Relaxed structures: Na2TiO3

The outermost plane of Na on both faces of a (001) film of Na2TiO3 was replaced by Li, K or Ag. The film has 18 atoms in its cell. They relaxed, at the in-plane lattice that an earlier step gave it.

A (001) film of Na2TiO3, about 8 Å thick, relaxed in PBEsol (Quantum ESPRESSO):
18
Lattice="5.9159 0 0 -2.3899 5.4117 0 0 0 19.8437" pbc="T T F"
Na 4.179 3.878 6.293
O 2.327 2.386 6.526
O 2.597 5.036 7.456
Ti 1.637 3.559 7.635
O -0.19 3.909 8.033
Na 3.619 1.275 8.091
Na 0.702 0.427 8.739
O 1.73 2.712 9.304
O 4.933 1.759 9.922
Ti -0.04 3.207 9.922
O -1.207 4.625 10.54
Na 3.034 2.762 11.105
Na 5.021 0.362 11.753
O 0.664 3.353 11.811
Ti -0.395 4.883 12.209
O 2.959 0.946 12.388
O -1.747 5.04 13.318
Na 1.26 1.926 13.551

A (001) film of Na2TiO3, about 8 Å thick, relaxed in r2SCAN (VASP):
18
Lattice="5.9159 0 0 -2.3899 5.4117 0 0 0 19.8437" pbc="T T F"
Na -1.723 3.906 6.306
O 2.367 2.398 6.513
O 2.611 5.035 7.486
Ti 1.651 3.552 7.632
O -0.181 3.933 8.041
Na 3.608 1.257 8.098
Na 0.702 0.416 8.772
O 1.719 2.659 9.288
O 4.923 1.743 9.922
Ti -0.047 3.195 9.922
O -1.251 4.595 10.556
Na 3.024 2.758 11.072
Na 5.009 0.344 11.746
O 0.682 3.371 11.803
Ti -0.407 4.893 12.212
O 2.952 0.959 12.358
O -1.751 5.081 13.331
Na 1.28 1.95 13.537

A (001) film of Na2TiO3, about 8 Å thick, with Li for the outermost Na, relaxed in PBEsol (Quantum ESPRESSO):
18
Lattice="5.9159 0 0 -2.3899 5.4117 0 0 0 20.2448" pbc="T T F"
O 2.58 2.462 6.809
Li 4.053 3.838 7.027
Ti 1.651 3.529 7.834
O 2.693 4.954 7.804
O -0.227 3.856 8.2
Na 3.734 1.237 8.255
Na 0.784 0.449 9.007
O 1.688 2.666 9.492
O 4.916 1.734 10.122
Ti -0.06 3.175 10.122
O -1.233 4.568 10.752
Na 3.021 2.846 11.238
Na 4.94 0.451 11.99
O 0.63 3.298 12.045
O 2.845 1 12.441
Ti -0.427 4.883 12.411
Li 1.274 1.794 13.217
O -1.779 5.302 13.435

A (001) film of Na2TiO3, about 8 Å thick, with Li for the outermost Na, relaxed in r2SCAN (VASP):
18
Lattice="5.9159 0 0 -2.3899 5.4117 0 0 0 20.2448" pbc="T T F"
O 2.631 2.472 6.811
Li 4.083 3.847 7.048
Ti 1.669 3.526 7.827
O 2.699 4.961 7.833
O -0.208 3.902 8.219
Na 3.668 1.196 8.308
Na 0.769 0.442 9.033
O 1.686 2.621 9.476
O 4.913 1.729 10.122
Ti -0.06 3.175 10.122
O -1.272 4.548 10.769
Na 3.021 2.829 11.212
Na 4.929 0.375 11.937
O 0.665 3.334 12.026
O 2.849 1.009 12.412
Ti -0.438 4.899 12.418
Li 1.27 1.825 13.197
O -1.791 5.353 13.434

A (001) film of Na2TiO3, about 8 Å thick, with K for the outermost Na, relaxed in PBEsol (Quantum ESPRESSO):
18
Lattice="5.9159 0 0 -2.3899 5.4117 0 0 0 20.2448" pbc="T T F"
K -1.713 4.082 6.039
O 2.148 2.433 6.613
O 2.488 5.079 7.596
Ti 1.557 3.582 7.807
Na 3.599 1.396 8.234
O -0.25 3.914 8.262
Na 0.626 0.35 8.951
O 1.717 2.705 9.453
O 4.921 1.74 10.122
Ti -0.051 3.19 10.122
O -1.209 4.611 10.792
Na 2.994 2.662 11.294
Na 5.14 0.392 12.01
O 0.692 3.301 11.983
Ti -0.341 4.819 12.438
O 3.042 0.864 12.648
O -1.632 4.895 13.632
K 1.437 2.03 14.206

A (001) film of Na2TiO3, about 8 Å thick, with K for the outermost Na, relaxed in r2SCAN (VASP):
18
Lattice="5.9159 0 0 -2.3899 5.4117 0 0 0 20.2448" pbc="T T F"
K -1.638 4.089 6.035
O 2.163 2.412 6.603
O 2.537 5.063 7.627
Ti 1.599 3.565 7.813
Na 3.547 1.307 8.267
O -0.196 3.981 8.29
Na 0.635 0.364 8.977
O 1.716 2.636 9.443
O 4.919 1.737 10.122
Ti -0.049 3.192 10.122
O -1.271 4.582 10.801
Na 3.003 2.676 11.268
Na 5.08 0.309 11.978
O 0.732 3.377 11.955
Ti -0.374 4.851 12.432
O 3.007 0.902 12.618
O -1.656 4.901 13.642
K 1.413 2.101 14.21

A (001) film of Na2TiO3, about 8 Å thick, with Ag for the outermost Na, relaxed in PBEsol (Quantum ESPRESSO):
18
Lattice="5.9159 0 0 -2.3899 5.4117 0 0 0 20.2448" pbc="T T F"
O 2.496 2.401 6.71
Ag 4.371 3.364 7.017
Ti 1.725 3.586 7.805
O 2.606 5.074 7.852
O -0.065 4.128 8.302
Na 3.451 1.111 8.45
Na 0.715 0.487 8.987
O 1.726 2.671 9.454
O 4.973 1.821 10.122
Ti -0.003 3.263 10.122
O -1.243 4.605 10.79
Na 3.083 2.798 11.257
Na 4.939 0.141 11.795
O 0.813 3.556 11.943
O 2.99 0.97 12.393
Ti -0.405 4.974 12.44
Ag 0.712 1.893 13.228
O -1.802 5.201 13.534

A (001) film of Na2TiO3, about 8 Å thick, with Ag for the outermost Na, relaxed in r2SCAN (VASP):
18
Lattice="5.9159 0 0 -2.3899 5.4117 0 0 0 20.2448" pbc="T T F"
O 2.481 2.379 6.714
Ag 4.398 3.366 6.941
Ti 1.735 3.582 7.806
O 2.632 5.071 7.833
O -0.056 4.136 8.309
Na 3.468 1.109 8.442
Na 0.719 0.481 8.998
O 1.731 2.652 9.455
O 4.967 1.812 10.122
Ti -0.004 3.261 10.122
O -1.263 4.602 10.79
Na 3.076 2.799 11.247
Na 4.931 0.156 11.803
O 0.817 3.567 11.936
O 2.976 0.992 12.412
Ti -0.414 4.981 12.439
Ag 0.703 1.919 13.303
O -1.815 5.178 13.53
